Relaxed crystal structures

GdPtBi (F-43m), relaxed in r2SCAN+rVV10:
{"group": "F-43m", "cell": {"a": 6.711}, "sites": [["Gd", "4a", 0, 0, 0], ["Pt", "4c", 0.25, 0.25, 0.25], ["Bi", "4b", 0.5, 0.5, 0.5]]}

LaPtAu (Pnma), relaxed in r2SCAN+rVV10:
{"group": "Pnma", "cell": {"a": 7.307, "b": 4.178, "c": 8.723}, "sites": [["La", "4c", 0.055, 0.25, 0.6907], ["Pt", "4c", 0.2332, 0.25, 0.3758], ["Au", "4c", 0.1295, 0.25, 0.0638]]}

PtBiSb (P213), relaxed in r2SCAN+rVV10:
{"group": "P2_13", "cell": {"a": 6.608}, "sites": [["Pt", "4a", 0.9905, 0.9905, 0.9905], ["Sb", "4a", 0.3739, 0.3739, 0.3739], ["Bi", "4a", 0.6281, 0.6281, 0.6281]]}

LaPtAu (Imm2), relaxed in r2SCAN+rVV10:
{"group": "Imm2", "cell": {"a": 4.259, "b": 7.36, "c": 8.735}, "sites": [["La", "2a", 0, 0, 0.538], ["La", "2b", 0, 0.5, 0.4578], ["Pt", "4d", 0, 0.2194, 0.1271], ["Au", "4d", 0, 0.2971, 0.8226]]}

LaPtAu (Pmma), relaxed in r2SCAN+rVV10:
{"group": "Pmma", "cell": {"a": 7.5, "b": 4.242, "c": 8.668}, "sites": [["La", "2e", 0.25, 0, 0.573], ["La", "2f", 0.25, 0.5, 0.9972], ["Pt", "4i", 0.0074, 0, 0.1536], ["Au", "4j", 0.0578, 0.5, 0.3469]]}

LaPtAu (Ima2), relaxed in r2SCAN+rVV10:
{"group": "Ima2", "cell": {"a": 4.393, "b": 8.552, "c": 7.192}, "sites": [["La", "4b", 0.25, 0.2977, 0.245], ["Pt", "4b", 0.25, 0.9053, 0.0241], ["Au", "4b", 0.25, 0.9065, 0.4424]]}

LaPtAu (P4/nmm), relaxed in r2SCAN+rVV10:
{"group": "P4/nmm", "origin": 2, "cell": {"a": 4.158, "c": 7.741}, "sites": [["Au", "2a", 0.75, 0.25, 0], ["Pt", "2c", 0.25, 0.25, 0.2705], ["La", "2c", 0.25, 0.25, 0.6735]]}

LaPtAu (C2/m), relaxed in r2SCAN+rVV10:
{"group": "I2/m", "cell": {"a": 7.398, "b": 4.244, "c": 8.716, "beta": 99.66}, "sites": [["La", "4i", 0.7517, 0, 0.5517], ["Pt", "4i", -0.0169, 0, 0.1516], ["Au", "4i", 0.5861, 0, 0.1628]]}

LaPtAu (C2/m), relaxed in PBE:
{"group": "I2/m", "cell": {"a": 7.496, "b": 4.26, "c": 8.871, "beta": 100.36}, "sites": [["La", "4i", 0.7521, 0, 0.5513], ["Pt", "4i", 0.9836, 0, 0.15], ["Au", "4i", 0.586, 0, 0.1628]]}

CePtAu (C2/m), relaxed in r2SCAN+rVV10:
{"group": "I2/m", "cell": {"a": 7.375, "b": 4.083, "c": 8.818, "beta": 102.71}, "sites": [["Ce", "4i", 0.7532, 0, 0.5534], ["Pt", "4i", 0.9915, 0, 0.152], ["Au", "4i", 0.597, 0, 0.1626]]}

LaPtSn (Pnma), relaxed in r2SCAN+rVV10:
{"group": "Pnma", "cell": {"a": 7.576, "b": 4.674, "c": 8.078}, "sites": [["La", "4c", 0.0148, 0.25, 0.6944], ["Pt", "4c", 0.2917, 0.25, 0.4086], ["Sn", "4c", 0.1742, 0.25, 0.0832]]}

LaPtAu (P-62m), relaxed in r2SCAN+rVV10:
{"group": "P-62m", "cell": {"a": 7.642, "c": 3.962}, "sites": [["La", "3f", 0.6078, 0, 0], ["Au", "3g", 0.2597, 0, 0.5], ["Pt", "2d", "1/3", "2/3", 0.5], ["Pt", "1a", 0, 0, 0]]}

LaPtAu (Imma), relaxed in r2SCAN+rVV10:
{"group": "Imma", "cell": {"a": 5.686, "b": 5.653, "c": 7.769}, "sites": [["La", "4e", 0, 0.25, 0.6343], ["Pt", "4a", 0, 0, 0], ["Au", "4c", 0.25, 0.25, 0.25]]}
